Relaxed structures from a DFT study of interstitial O near the interface of amorphous Al2O3 on amorphous InGaZn4O7

They can include metastable forms and reference structures, such as a clean host or a free molecule. Learned potentials proposed many of the starting structures, and made any amorphous part.

A periodic cell (Al52Ga11In11O156Zn44), relaxed in r2SCAN:
274
Lattice="11 0 0 0 11 0 0 0 25.5228" pbc="T T T"
Zn 0.69 1.394 0.094
Zn 3.435 4.391 0.191
Ga 6.573 0.594 0.34
Al 10.544 4.64 0.344
Zn 2.328 6.916 0.299
O 8.569 7.684 0.282
Zn 5.067 8.904 0.367
O 5.446 4.437 0.482
Zn 10.527 7.859 0.493
O 7.109 9.792 0.535
In 7.319 5.754 0.808
O 3.129 8.825 0.78
Zn 8.645 2.195 1.415
O 5.856 7.374 1.36
O 3.924 1.769 1.517
O 2.898 5.635 1.558
O 10.52 1.535 1.799
O 6.826 1.294 2.058
O 7.77 3.818 2.112
In 7.688 8.488 2.1
In 5.658 3.109 2.203
O 10.71 4.543 2.175
O 0.769 7.625 2.194
Zn 4.461 6.513 2.36
Zn 1.242 5.735 2.593
Zn 2.352 8.857 2.584
O 8.13 6.502 2.705
Zn 10.674 10.857 2.687
Ga 3.046 0.961 2.894
O 9.516 9.327 2.996
O 1.658 10.665 2.985
Zn 0.313 2.795 3.125
O 4.886 4.876 3.334
In 8.889 4.785 3.625
O 3.773 7.905 3.645
O 2.174 2.44 3.728
Zn 10.548 7.778 3.694
O 6.939 9.612 3.693
Zn 6.291 0.59 3.779
O 4.351 10.995 3.796
O 5.473 2.466 4.355
Zn 5.25 8.931 4.42
O 1.92 5.494 4.468
In 3.408 3.877 4.608
Ga 8.656 10.032 4.613
O 10.2 3.35 4.732
O 10.287 0.183 4.758
Zn 5.783 5.75 4.805
O 9.921 6.335 4.983
O 0.961 8.443 4.984
Zn 1.1 10.415 5.002
Zn 2.622 7.306 5.111
O 7.68 0.477 5.348
O 7.573 4.989 5.341
Zn 4.266 0.552 5.649
O 6.356 7.382 5.605
In 0.352 4.843 5.743
O 8.933 8.675 5.839
Zn 9.441 1.594 5.886
Ga 8.148 6.866 5.898
In 6.433 3.227 6.143
O 4.648 4.634 6.074
O 2.417 0.21 6.186
O 5.065 9.777 6.171
O 1.807 3.572 6.648
In 10.754 8.023 6.698
O 3.317 7.736 6.876
Zn 6.63 10.819 6.88
O 5.372 1.455 7.016
Zn 1.511 1.65 6.993
O 8.187 2.447 7.144
Zn 5.368 8.186 7.255
O 0.58 6.183 7.417
Zn 2.791 9.604 7.424
O 10.695 1.469 7.577
O 8.758 6.9 7.737
O 0.833 9.388 7.742
Zn 4.68 5.118 7.94
O 6.261 4.041 8.198
Zn 2.341 6.804 8.242
O 6.709 9.577 8.387
Zn 9.728 2.871 8.544
Ga 1.985 3.821 8.503
O 5.62 6.744 8.52
Zn 4.238 1.186 8.57
Zn 0.063 10.871 8.669
Zn 7.009 2.356 8.78
Zn 7.311 5.62 8.837
O 2.553 2.095 8.873
Zn 10.258 5.729 8.934
O 3.866 10.292 8.927
O 3.128 5.109 9.102
In 8.337 8.514 9.153
O 8.798 4.476 9.33
O 0.399 4.005 9.394
O 9.5 10.154 9.675
O 5.71 1.399 9.914
O 2.447 7.665 9.912
O 8.572 2.048 10.064
Zn 5.683 10.228 10.072
O 10.455 7.135 10.252
O 1.166 10.979 10.296
O 7.534 7.067 10.41
Zn 5.514 7.258 10.388
In 2.843 9.595 10.691
Ga 8.559 0.379 10.817
In 2.174 1.698 10.988
Ga 8.433 3.678 11.111
Ga 1.097 7.246 11.059
Zn 3.474 5.112 11.211
O 4.786 8.832 11.239
O 6.613 3.913 11.333
O 7.187 10.325 11.312
Ga 5.425 2.478 11.38
Zn 0.42 4.396 11.362
Zn 10.777 9.978 11.421
O 3.721 3.187 11.462
Zn 8.989 6.937 11.728
O 3.532 0.302 11.788
O 9.618 4.935 11.832
O 4.955 6.136 11.938
O 1.714 5.753 12.049
O 1.197 8.805 12.027
O 0.733 2.663 12.14
O 9.765 0.424 12.186
O 9.414 8.654 12.617
Zn 6.487 5.302 12.778
O 8.466 2.645 12.875
Zn 4.757 7.841 12.989
Zn 7.745 9.571 13.016
O 5.666 1.617 13.106
Ga 10.2 1.99 13.127
Al 4.154 0.521 13.398
O 8.03 6.238 13.6
Zn 0.018 8.567 13.687
Zn 9.694 5.278 13.797
O 3.031 7.529 13.875
Al 2.026 6.064 14.024
Ga 7.133 2.412 14.12
Zn 1.595 2.694 14.137
Zn 4.344 3.246 14.092
O 6.366 8.312 14.098
O 3.213 1.661 14.245
O 2.766 4.426 14.216
O 0.235 6.666 14.219
O 6.207 4.067 14.329
O 4.253 9.978 14.324
O 0.239 1.23 14.382
O 10.554 3.714 14.377
O 7.236 10.623 14.599
O 1.253 9.606 14.799
Al 2.876 8.918 14.947
Al 7.603 7.313 14.976
Al 5.806 9.759 15.264
Al 0.397 10.982 15.525
O 7.809 1.874 15.766
O 9.086 7.834 15.833
O 9.746 10.422 15.949
Al 8.151 0.168 15.98
O 4.381 5.695 16.012
O 1.839 5.996 15.965
Al 10.787 3.754 16.105
Al 2.984 4.44 16.14
Al 5.923 4.759 16.066
Al 0.211 6.713 16.059
O 1.529 3.234 16.237
O 4.623 3.227 16.166
O 6.884 6.347 16.238
O 5.366 0.152 16.554
O 10.121 5.404 16.557
O 3.204 8.453 16.603
O 6.378 8.872 16.694
O 0.99 0.485 17.019
O 7.41 4.121 16.972
Al 9.774 8.97 16.975
Al 4.875 1.768 17.142
O 0.375 8.196 17.076
O 9.884 2.817 17.215
Al 3.554 6.49 17.43
Al 1.667 1.961 17.51
Al 8.554 5.353 17.511
Al 7.984 2.513 17.55
O 7.768 10.982 17.725
Al 6.471 7.443 17.813
O 3.094 4.729 17.918
Al 1.962 8.7 17.876
O 3.322 1.505 17.96
Al 6.106 10.227 17.987
O 6.195 2.307 18.256
O 5.074 6.535 18.447
O 7.816 6.563 18.583
O 2.449 7.206 18.622
O 9.53 9.415 18.679
O 1.134 2.91 18.891
O 2.235 10.077 18.928
O 9.209 4.529 19.03
O 8.832 1.869 19.091
Al 10.248 3.041 19.083
O 6.065 8.794 19.082
O 5.109 0.092 19.334
Al 8.974 0.112 19.268
Al 3.353 0.383 19.357
Al 2.567 4.157 19.475
Al 5.737 3.024 19.803
O 3.928 3.027 20.09
O 6.509 4.609 20.076
O 1.214 5.26 20.069
Al 8.274 5.551 20.146
Al 5.278 5.876 20.084
Al 10.066 8.465 20.062
O 0.795 8.419 20.217
O 10.704 0.24 20.316
Al 2.1 6.934 20.34
O 9.454 6.915 20.43
Al 1.225 10.165 20.537
O 3.662 5.511 20.627
Al 5.125 8.576 20.566
O 7.769 10.799 20.567
Al 6.112 0.302 20.875
O 10.572 3.031 20.901
O 3.411 8.252 20.94
O 2.525 0.425 20.956
O 5.789 1.978 21.231
O 5.974 7.101 21.187
Al 0.655 4.309 21.417
O 9.482 9.105 21.618
Al 10.704 1.463 21.698
O 5.347 9.924 21.655
Al 4.072 2.613 21.914
O 2.322 3.681 22.05
O 8.54 5.434 21.985
O 1.947 6.602 22.128
Al 9.146 7.21 22.165
Al 8.436 10.445 22.237
O 9.201 1.087 22.51
Al 3.375 5.284 22.536
O 0.935 10.091 22.468
Al 3.071 7.993 22.724
Al 2.272 0.359 22.832
O 4.675 3.999 22.896
O 0.967 1.705 22.971
O 0.172 4.715 23.039
O 6.858 0.205 23.076
O 3.874 1.209 23.075
Al 6.065 7.063 23.086
O 7.776 7.661 23.144
O 4.308 6.762 23.152
O 10.538 7.444 23.236
Al 10.651 9.243 23.435
O 3.347 9.698 23.409
Al 5.144 10.312 23.407
O 7.408 3.251 23.45
Al 7.905 1.599 23.595
Al 8.201 4.802 23.551
Al 0.898 6.312 23.645
Al 1.47 3.441 23.782
O 9 9.837 23.879
O 2.397 5.162 24.149
O 6.623 5.566 24.06
O 5.881 8.689 24.067
Al 5.836 3.808 24.236
O 1.984 7.826 24.19
Al 7.755 8.796 24.599
O 2.816 2.819 24.874
Al 2.144 9.516 24.935
O 2.203 0.334 25.018
O 5.547 2.18 25.012
Al 3.853 1.396 25.135
O 0.325 9.45 25.147
O 0.316 3.223 25.209
O 8.929 4.831 25.179
O 4.925 10.858 25.176
O 8.209 1.337 25.284
O 0.365 6.143 25.453

A periodic cell (Al52Ga11In11O156Zn44), relaxed in r2SCAN:
274
Lattice="11 0 0 0 11 0 0 0 25.5228" pbc="T T T"
Al 3.66 1.38 0.027
Zn 3.405 4.462 0.088
Zn 0.57 1.345 0.239
O 8.517 7.702 0.17
Al 10.67 4.582 0.349
Zn 10.478 7.894 0.413
Zn 5.084 8.675 0.397
Ga 6.661 0.534 0.491
Zn 2.188 7.056 0.45
O 5.348 4.315 0.624
In 7.475 5.759 0.612
O 7.01 9.745 0.581
O 3.2 8.886 0.8
Zn 8.604 2.341 1.409
O 5.994 7.197 1.433
O 2.926 5.665 1.499
O 3.974 1.874 1.701
O 10.421 1.585 1.842
O 6.876 1.384 2.118
O 7.744 4.009 2.081
O 10.826 4.487 2.142
O 0.844 7.64 2.074
In 7.729 8.44 2.119
Zn 4.458 6.507 2.413
In 5.686 3.18 2.457
Zn 1.294 5.734 2.622
O 8.751 6.654 2.628
Zn 2.346 8.928 2.65
Zn 10.712 10.922 2.815
Ga 3.05 0.971 3.046
O 9.511 9.406 2.951
O 1.665 10.713 3.023
Zn 0.327 2.798 3.177
O 4.809 4.898 3.438
Zn 10.434 7.698 3.513
O 3.773 7.919 3.629
In 8.93 4.842 3.653
O 6.93 9.554 3.67
Zn 6.333 0.56 3.82
O 2.165 2.462 3.796
O 4.404 10.985 3.806
O 5.484 2.46 4.464
O 1.888 5.49 4.484
Zn 5.226 8.97 4.462
Ga 8.649 10.014 4.61
O 10.187 3.381 4.713
O 10.287 0.175 4.807
In 3.345 3.885 4.757
O 0.9 8.39 4.817
Zn 5.693 5.779 4.923
O 9.928 6.31 5.101
Zn 2.578 7.318 5.081
O 7.535 5.021 5.284
Zn 1.02 10.336 5.256
O 7.665 0.43 5.355
O 6.354 7.406 5.615
Zn 4.347 0.614 5.668
In 0.332 4.831 5.796
O 8.922 8.656 5.825
Zn 9.44 1.577 5.917
Ga 8.13 6.872 5.939
O 2.488 0.294 6.144
In 6.467 3.257 6.211
O 4.633 4.638 6.165
O 5.017 9.787 6.223
In 10.765 7.963 6.598
O 1.837 3.598 6.656
O 3.278 7.726 6.824
Zn 6.644 10.796 6.909
Zn 1.546 1.655 7.026
O 5.441 1.468 7.077
O 8.227 2.48 7.143
Zn 5.388 8.175 7.274
Zn 2.926 9.636 7.338
O 0.823 9.544 7.387
O 0.589 6.188 7.452
O 10.734 1.496 7.589
O 8.739 6.895 7.759
Zn 4.701 5.11 8.04
O 6.277 4.041 8.244
Zn 2.375 6.812 8.226
O 6.757 9.593 8.413
Zn 9.729 2.878 8.54
Ga 1.995 3.845 8.524
Zn 4.257 1.189 8.584
O 5.602 6.763 8.558
Zn 0.087 10.84 8.613
Zn 7.012 2.332 8.784
O 2.587 2.128 8.882
Zn 7.32 5.636 8.867
O 3.874 10.305 8.923
Zn 10.253 5.74 8.95
O 3.118 5.135 9.151
In 8.357 8.514 9.178
O 8.814 4.476 9.343
O 0.411 4.01 9.405
O 9.549 10.147 9.663
O 5.712 1.385 9.943
O 2.368 7.738 9.854
O 8.58 2.043 10.06
Zn 5.707 10.228 10.068
O 1.185 10.974 10.239
O 10.437 7.161 10.254
O 7.537 7.075 10.44
Zn 5.533 7.283 10.411
In 2.86 9.613 10.679
Ga 8.588 0.372 10.8
In 2.159 1.701 10.97
Ga 8.437 3.681 11.095
Ga 1.085 7.271 11.051
Zn 3.473 5.111 11.231
O 6.616 3.909 11.339
O 4.778 8.849 11.254
O 7.223 10.316 11.302
Ga 5.426 2.479 11.382
Zn 0.419 4.403 11.363
Zn 10.807 9.992 11.394
O 3.721 3.188 11.512
Zn 8.992 6.948 11.744
O 3.49 0.317 11.811
O 9.619 4.939 11.833
O 4.945 6.138 11.95
O 1.705 5.774 12.036
O 1.205 8.82 12.037
O 0.738 2.668 12.149
O 9.793 0.427 12.172
O 9.412 8.653 12.641
Zn 6.483 5.307 12.762
O 8.463 2.638 12.864
Zn 4.744 7.844 12.982
Zn 7.75 9.577 13.006
O 5.65 1.619 13.114
Ga 10.194 1.988 13.12
Al 4.133 0.53 13.409
O 8.014 6.23 13.599
Zn 0.023 8.589 13.678
Zn 9.675 5.273 13.783
O 3.012 7.53 13.857
Zn 4.321 3.265 14.034
Al 2.002 6.071 13.999
Ga 7.123 2.421 14.097
Zn 1.587 2.681 14.128
O 6.354 8.316 14.096
O 2.732 4.428 14.198
O 0.214 6.669 14.2
O 3.211 1.661 14.291
O 6.196 4.07 14.317
O 4.239 9.978 14.322
O 0.22 1.238 14.396
O 10.527 3.715 14.378
O 7.22 10.633 14.585
O 1.25 9.617 14.827
Al 2.869 8.913 14.925
Al 7.588 7.308 14.96
Al 5.801 9.754 15.241
Al 0.377 10.992 15.539
O 7.806 1.885 15.746
O 9.07 7.809 15.828
O 9.723 10.411 15.938
Al 8.139 0.177 15.957
Al 5.902 4.772 16.039
O 4.356 5.7 15.976
O 1.816 6.007 15.95
Al 0.176 6.711 16.028
O 4.599 3.25 16.135
Al 10.761 3.761 16.097
Al 2.965 4.445 16.108
O 1.5 3.249 16.232
O 6.842 6.364 16.223
O 5.338 0.152 16.537
O 10.108 5.406 16.571
O 3.201 8.407 16.573
O 6.387 8.894 16.687
O 0.909 0.522 17.049
O 7.397 4.142 16.971
Al 9.743 8.958 16.957
Al 4.842 1.779 17.076
O 0.344 8.184 17.056
O 9.854 2.847 17.23
Al 3.527 6.499 17.38
Al 1.624 1.988 17.502
Al 7.961 2.517 17.514
Al 8.547 5.362 17.521
O 7.747 0.016 17.708
Al 6.438 7.452 17.785
Al 1.935 8.647 17.813
O 3.291 1.52 17.909
O 3.066 4.739 17.887
Al 6.091 10.24 17.964
O 6.166 2.319 18.188
O 5.041 6.542 18.41
O 7.795 6.592 18.563
O 2.437 7.195 18.611
O 9.479 9.415 18.656
O 2.23 10.029 18.826
O 1.1 2.936 18.896
O 8.786 1.893 19.092
Al 10.201 3.058 19.087
O 9.183 4.564 19.078
O 5.994 8.811 19.067
Al 8.948 0.13 19.227
Al 3.336 0.34 19.232
O 5.092 0.115 19.313
Al 2.508 4.184 19.429
Al 5.734 3.088 19.699
O 3.926 3.105 20.037
O 6.463 4.677 20.047
Al 10.016 8.487 20.048
O 1.151 5.279 20.06
Al 8.204 5.611 20.142
Al 5.205 5.925 20.058
O 0.743 8.399 20.137
O 10.694 0.232 20.231
Al 2.047 6.955 20.322
Al 1.2 10.13 20.407
O 9.359 6.974 20.458
O 7.758 10.793 20.545
O 3.574 5.592 20.605
Al 5.054 8.642 20.564
Al 6.107 0.342 20.847
O 2.46 0.423 20.782
O 10.553 3.001 20.93
O 3.322 8.345 20.972
O 5.86 2.055 21.126
O 5.867 7.148 21.176
Al 0.611 4.321 21.402
Al 10.775 1.393 21.649
O 9.525 9.16 21.633
O 5.316 9.982 21.663
Al 4.17 2.628 21.791
O 2.241 3.719 22.024
O 8.401 5.536 22.022
O 1.849 6.644 22.13
Al 9.042 7.285 22.185
Al 8.405 10.444 22.214
O 0.952 10.072 22.351
O 9.292 1.042 22.512
Al 3.308 5.34 22.478
Al 2.358 0.312 22.584
O 4.737 4.094 22.679
Al 2.985 8.069 22.749
O 3.953 1.159 22.779
O 1.083 1.62 22.93
O 10.847 4.78 22.947
O 6.863 0.314 23.001
O 7.635 7.901 23.011
O 4.218 6.823 23.144
Al 5.976 7.194 23.074
O 7.711 3.306 23.207
Al 9.047 4.545 23.298
O 10.453 7.479 23.274
Al 10.623 9.301 23.372
Al 5.083 10.563 23.388
Al 7.989 1.604 23.55
O 3.267 9.842 23.481
Al 6.177 4.138 23.683
Al 0.854 6.357 23.661
Al 1.661 3.256 23.769
O 8.961 9.904 23.892
O 2.28 5.088 24.052
O 6.512 5.785 24.145
O 5.761 8.842 24.101
O 1.96 7.861 24.238
Al 7.684 8.869 24.558
O 3.07 2.79 24.761
Al 2.129 9.591 25.009
O 5.053 0.374 25.089
O 0.427 3.172 25.121
O 9.066 4.705 25.097
O 0.303 9.533 25.083
O 8.103 1.435 25.274
O 5.945 3.276 25.254
O 0.339 6.141 25.421
O 2.192 0.358 25.463

A periodic cell (Al52Ga11In11O156Zn44), relaxed in r2SCAN:
274
Lattice="11 0 0 0 11 0 0 0 25.5228" pbc="T T T"
Zn 0.723 1.451 0.138
Zn 3.166 4.365 0.187
O 5.221 3.953 0.261
Al 10.549 4.623 0.328
O 8.579 7.708 0.26
Zn 2.228 6.995 0.398
Zn 5.079 8.725 0.37
Ga 6.606 0.477 0.486
Zn 10.535 7.88 0.488
O 7.014 9.693 0.584
O 3.187 8.85 0.792
In 7.545 5.809 0.862
Zn 8.645 2.236 1.429
O 5.947 7.158 1.366
O 3.952 1.781 1.536
O 2.898 5.645 1.54
O 10.483 1.554 1.817
O 6.86 1.311 2.123
O 7.68 3.908 2.083
O 10.722 4.508 2.144
O 0.808 7.609 2.141
In 7.733 8.471 2.147
In 5.622 3.062 2.387
Zn 4.445 6.496 2.406
Zn 1.236 5.713 2.62
Zn 2.348 8.891 2.63
O 8.51 6.568 2.682
Zn 10.731 10.89 2.776
Ga 3.061 0.938 2.912
O 1.675 10.682 2.943
O 9.525 9.366 2.978
Zn 0.337 2.778 3.141
O 4.863 4.839 3.336
Zn 10.48 7.723 3.62
O 3.773 7.89 3.627
O 2.194 2.448 3.701
In 8.918 4.763 3.667
O 6.931 9.546 3.699
Zn 6.316 0.524 3.829
O 4.386 10.963 3.763
O 5.408 2.436 4.453
O 1.907 5.466 4.463
Zn 5.208 8.957 4.455
Ga 8.663 10.024 4.626
O 10.215 3.346 4.716
In 3.371 3.845 4.702
O 10.293 0.17 4.793
Zn 5.737 5.738 4.845
O 0.925 8.389 4.888
O 9.931 6.29 5.041
Zn 2.59 7.289 5.09
O 7.548 4.974 5.299
Zn 1.012 10.337 5.277
O 7.664 0.437 5.352
Zn 4.322 0.62 5.617
O 6.362 7.37 5.585
In 0.353 4.825 5.778
O 8.947 8.637 5.801
Zn 9.453 1.586 5.915
Ga 8.141 6.858 5.915
O 2.481 0.29 6.142
O 4.636 4.656 6.103
In 6.446 3.231 6.203
O 5.011 9.785 6.205
O 1.848 3.588 6.646
In 10.761 7.97 6.662
O 3.291 7.722 6.826
Zn 6.623 10.806 6.905
Zn 1.552 1.653 7.037
O 5.414 1.46 7.053
O 8.215 2.466 7.144
Zn 5.4 8.165 7.247
Zn 2.939 9.637 7.334
O 0.593 6.175 7.439
O 0.825 9.555 7.418
O 10.732 1.503 7.587
O 8.766 6.904 7.738
Zn 4.693 5.129 7.983
O 6.254 4.039 8.222
Zn 2.38 6.811 8.224
O 6.755 9.588 8.399
Zn 9.724 2.879 8.541
Ga 1.995 3.849 8.516
O 5.61 6.761 8.543
Zn 4.256 1.199 8.581
Zn 0.085 10.858 8.63
Zn 7.015 2.35 8.792
O 2.581 2.131 8.881
Zn 7.306 5.628 8.862
Zn 10.25 5.734 8.949
O 3.876 10.313 8.921
O 3.128 5.138 9.13
In 8.355 8.518 9.179
O 8.803 4.479 9.338
O 0.41 4.02 9.4
O 9.542 10.156 9.665
O 2.363 7.745 9.846
O 5.714 1.397 9.937
O 8.581 2.054 10.07
Zn 5.702 10.231 10.06
O 10.432 7.17 10.236
O 1.181 10.988 10.252
O 7.534 7.074 10.429
Zn 5.527 7.283 10.401
In 2.856 9.621 10.676
Ga 8.579 0.378 10.804
In 2.162 1.713 10.977
Ga 1.077 7.28 11.042
Ga 8.436 3.692 11.106
Zn 3.472 5.123 11.225
O 4.773 8.85 11.243
O 6.615 3.924 11.337
O 7.217 10.315 11.297
Ga 5.425 2.492 11.38
Zn 0.421 4.417 11.364
Zn 10.802 10.008 11.404
O 3.72 3.201 11.495
Zn 8.986 6.955 11.74
O 3.503 0.326 11.799
O 9.618 4.956 11.831
O 4.944 6.15 11.948
O 1.705 5.791 12.035
O 1.2 8.826 12.028
O 0.731 2.68 12.14
O 9.78 0.437 12.181
O 9.406 8.661 12.632
Zn 6.481 5.321 12.768
O 8.46 2.66 12.877
Zn 4.74 7.858 12.981
Zn 7.743 9.586 13.01
O 5.655 1.63 13.11
Ga 10.191 2.004 13.119
Al 4.135 0.55 13.401
O 8.015 6.247 13.605
Zn 0.014 8.595 13.676
Zn 9.684 5.302 13.791
O 3.016 7.556 13.872
Al 2.009 6.098 14.011
Ga 7.117 2.433 14.11
Zn 1.581 2.714 14.13
Zn 4.32 3.282 14.051
O 6.346 8.325 14.098
O 2.74 4.458 14.209
O 0.224 6.69 14.22
O 3.204 1.689 14.261
O 6.186 4.084 14.32
O 4.235 10.003 14.318
O 0.219 1.263 14.395
O 10.546 3.742 14.368
O 7.221 10.633 14.594
O 1.236 9.636 14.8
Al 2.859 8.948 14.933
Al 7.587 7.33 14.966
Al 5.787 9.772 15.246
Al 0.375 0.008 15.527
O 7.779 1.891 15.763
O 9.054 7.858 15.84
Al 8.128 0.187 15.972
Al 5.896 4.78 16.049
O 4.368 5.729 15.993
O 1.835 6.04 15.969
O 9.724 10.448 15.951
Al 10.764 3.78 16.092
Al 2.971 4.465 16.123
Al 0.197 6.737 16.055
O 1.507 3.265 16.231
O 4.595 3.261 16.155
O 6.886 6.361 16.242
O 5.343 0.176 16.54
O 10.098 5.431 16.55
O 3.184 8.485 16.591
O 6.33 8.888 16.688
O 0.96 0.505 17.027
O 7.374 4.139 16.964
Al 9.749 8.994 16.968
Al 4.845 1.793 17.112
O 0.35 8.223 17.07
O 9.854 2.843 17.199
Al 3.511 6.531 17.393
Al 1.638 1.988 17.495
Al 7.951 2.538 17.532
Al 8.506 5.394 17.477
O 7.738 10.988 17.716
Al 6.438 7.469 17.804
O 3.295 1.523 17.937
O 3.063 4.77 17.896
Al 1.937 8.736 17.852
Al 6.072 10.243 17.967
O 6.16 2.322 18.243
O 5.032 6.574 18.427
O 7.778 6.59 18.582
O 2.424 7.249 18.61
O 9.505 9.437 18.675
O 1.097 2.945 18.875
O 2.21 10.097 18.926
O 9.166 4.556 19.01
O 8.803 1.883 19.07
Al 10.206 3.069 19.052
O 6.047 8.821 19.082
Al 8.936 0.128 19.239
O 5.078 0.097 19.322
Al 3.328 0.402 19.328
Al 2.504 4.201 19.435
Al 5.681 3.056 19.774
O 3.869 3.072 20.033
O 1.156 5.311 20.044
O 6.454 4.639 20.066
Al 8.235 5.586 20.116
Al 5.224 5.91 20.058
Al 10.043 8.495 20.058
O 0.767 8.442 20.216
O 10.69 0.248 20.313
Al 2.066 6.976 20.322
O 9.421 6.947 20.425
Al 1.217 10.179 20.531
O 3.595 5.57 20.591
Al 5.09 8.62 20.556
O 7.75 10.83 20.563
Al 6.084 0.328 20.852
O 2.527 0.458 20.945
O 10.516 3.05 20.876
O 3.379 8.304 20.952
O 5.708 1.995 21.198
O 5.927 7.131 21.174
Al 0.583 4.346 21.371
O 9.466 9.129 21.629
Al 10.681 1.481 21.663
O 5.333 9.956 21.665
Al 3.948 2.618 21.826
O 2.241 3.69 21.986
O 8.492 5.463 21.962
O 1.91 6.648 22.119
Al 9.123 7.237 22.157
Al 8.416 10.469 22.226
O 9.201 1.101 22.524
Al 3.291 5.323 22.473
O 0.949 10.081 22.463
O 4.607 4.051 22.714
Al 3.051 8.026 22.734
Al 2.262 0.372 22.815
O 0.944 1.695 22.929
O 0.096 4.748 22.994
O 6.847 0.249 23.05
O 3.821 1.291 23.087
O 4.28 6.77 23.146
Al 6.029 7.101 23.051
O 7.74 7.675 23.133
O 10.509 7.463 23.245
O 7.392 3.26 23.374
Al 10.635 9.266 23.433
O 3.357 9.738 23.441
Al 5.146 10.376 23.417
Al 8.233 4.808 23.523
Al 7.902 1.605 23.589
Al 0.877 6.323 23.639
Al 1.374 3.417 23.725
Al 5.824 3.951 23.917
O 8.965 9.866 23.891
O 6.603 5.572 24.049
O 2.331 5.132 24.078
O 5.852 8.727 24.079
O 1.994 7.826 24.218
Al 7.739 8.789 24.582
O 2.613 2.777 24.923
Al 2.15 9.523 24.953
O 5.018 0.127 25.11
O 2.197 0.321 25.074
O 5.356 2.611 25.077
O 0.144 3.185 25.107
O 0.323 9.457 25.135
Al 3.731 1.441 25.179
O 8.93 4.83 25.151
O 8.046 1.406 25.307
O 0.344 6.132 25.436
